Relaxed surfaces of Si2Cu4ZnS7 (Cc)

Miller indices refer to the conventional cell with roughly a = 6.4 Å, b = 26.2 Å, c = 6.4 Å, beta = 107.9°. A slab's termination, or an adsorbate's site, needn't be the most stable one. Unless it was free, the lattice is the bulk crystal's, which may come from another functional.

A (010) slab with H added as an adsorbate (8 Cu, 1 H, 14 S, 4 Si and 2 Zn atoms, net moment 0.7 μB), relaxed in r2SCAN with the first 14 atoms held:
29
Lattice="2.0043 6.0139 0 -6.3443 0 0 0 0 25.4695" pbc="T T F"
S -3.389 2.098 5.628
S 0.844 5.408 5.876
Cu -5.128 3.255 6.444
Si -2.872 0.354 6.657
Cu -2.333 2.584 7.597
S -2.187 5.051 7.639
Zn -4.287 5.945 7.826
S -0.07 2.245 7.984
Cu -3.176 0.062 9.463
S -3.357 2.341 9.642
S 0.946 5.145 9.692
Si 0.951 2.986 9.762
S -0.028 2.31 11.507
Cu -2.175 3.049 11.454
Cu 0.004 0.033 11.55
S -2.171 5.332 11.496
Si -3.196 0.013 13.278
S -3.203 2.173 13.318
Cu 1.008 3.098 13.38
S 0.854 5.368 13.375
S -2.255 5.338 15.029
Cu -0.132 0.01 15.327
S 0.02 2.306 15.278
Zn -2.204 2.998 15.298
Cu -2.893 0.202 16.604
Si 1.011 3.056 17.061
S -3.304 2.351 17.212
S 0.985 5.182 17.224
H 0.271 2.467 18.198

A (010) slab (8 Cu, 14 S, 4 Si and 2 Zn atoms), relaxed in r2SCAN with the first 14 atoms held:
28
Lattice="2.0043 6.0139 0 -6.3443 0 0 0 0 25.4695" pbc="T T F"
S -3.389 2.098 5.628
S 0.844 5.408 5.876
Cu -5.128 3.255 6.444
Si -2.872 0.354 6.657
Cu -2.333 2.584 7.597
S -2.187 5.051 7.639
Zn -4.287 5.945 7.826
S -0.07 2.245 7.984
Cu -3.176 0.062 9.463
S -3.357 2.341 9.642
S 0.946 5.145 9.692
Si 0.951 2.986 9.762
S -0.028 2.31 11.507
Cu -2.175 3.049 11.454
Cu -0.007 0.043 11.517
S -2.198 5.319 11.464
Si -1.219 5.994 13.209
S -3.226 2.139 13.279
S 0.817 5.345 13.331
Cu 1.006 3.069 13.508
S -2.243 5.253 14.987
Zn -2.114 2.941 15.146
S -0.016 2.043 15.333
Cu 1.833 5.585 15.383
Si -5.042 3.362 16.315
Cu -2.956 0.253 16.523
S -3.328 2.404 17.094
S 0.778 5.101 17.35

A (010) slab (8 Cu, 14 S, 4 Si and 2 Zn atoms), relaxed in HSE06+D4 with the first 14 atoms held:
28
Lattice="2.0043 6.0139 0 -6.3443 0 0 0 0 25.4695" pbc="T T F"
S -3.389 2.098 5.628
S 0.844 5.408 5.876
Cu -5.128 3.255 6.444
Si -2.872 0.354 6.657
Cu -2.333 2.584 7.597
S -2.187 5.051 7.639
Zn -4.287 5.945 7.826
S -0.07 2.245 7.984
Cu -3.176 0.062 9.463
S -3.357 2.341 9.642
S 0.946 5.145 9.692
Si 0.951 2.986 9.762
S -0.028 2.31 11.507
Cu -2.175 3.049 11.454
Cu 0.005 0.032 11.526
S -2.167 5.333 11.489
Si -1.179 6.012 13.209
S -3.204 2.146 13.301
Cu -5.305 3.09 13.368
S 0.834 5.372 13.372
S -2.223 5.314 14.979
Zn -2.096 3.022 15.106
S 0.042 2.18 15.332
Cu 1.9 5.829 15.338
Cu -2.877 0.236 16.508
Si -5.039 3.309 16.521
S -3.26 2.42 17.119
S 0.917 5.146 17.344

A (010) slab with H added as an adsorbate (8 Cu, 1 H, 14 S, 4 Si and 2 Zn atoms, net moment 1 μB), relaxed in HSE06+D4 with the first 14 atoms held:
29
Lattice="2.0043 6.0139 0 -6.3443 0 0 0 0 25.4695" pbc="T T F"
S -3.389 2.098 5.628
S 0.844 5.408 5.876
Cu -5.128 3.255 6.444
Si -2.872 0.354 6.657
Cu -2.333 2.584 7.597
S -2.187 5.051 7.639
Zn -4.287 5.945 7.826
S -0.07 2.245 7.984
Cu -3.176 0.062 9.463
S -3.357 2.341 9.642
S 0.946 5.145 9.692
Si 0.951 2.986 9.762
S -0.028 2.31 11.507
Cu -2.175 3.049 11.454
Cu 0.001 0.034 11.544
S -2.159 5.33 11.49
Si -3.209 0.003 13.254
S -3.208 2.138 13.304
Cu 1.005 3.077 13.366
S 0.832 5.344 13.351
S -2.276 5.295 14.965
S -0.015 2.264 15.249
Zn -2.226 2.964 15.259
Cu 1.845 5.951 15.289
Cu -3 0.192 16.603
Si 0.966 3.002 17.018
S 0.889 5.122 17.144
S -3.348 2.362 17.185
H 0.237 2.414 18.164
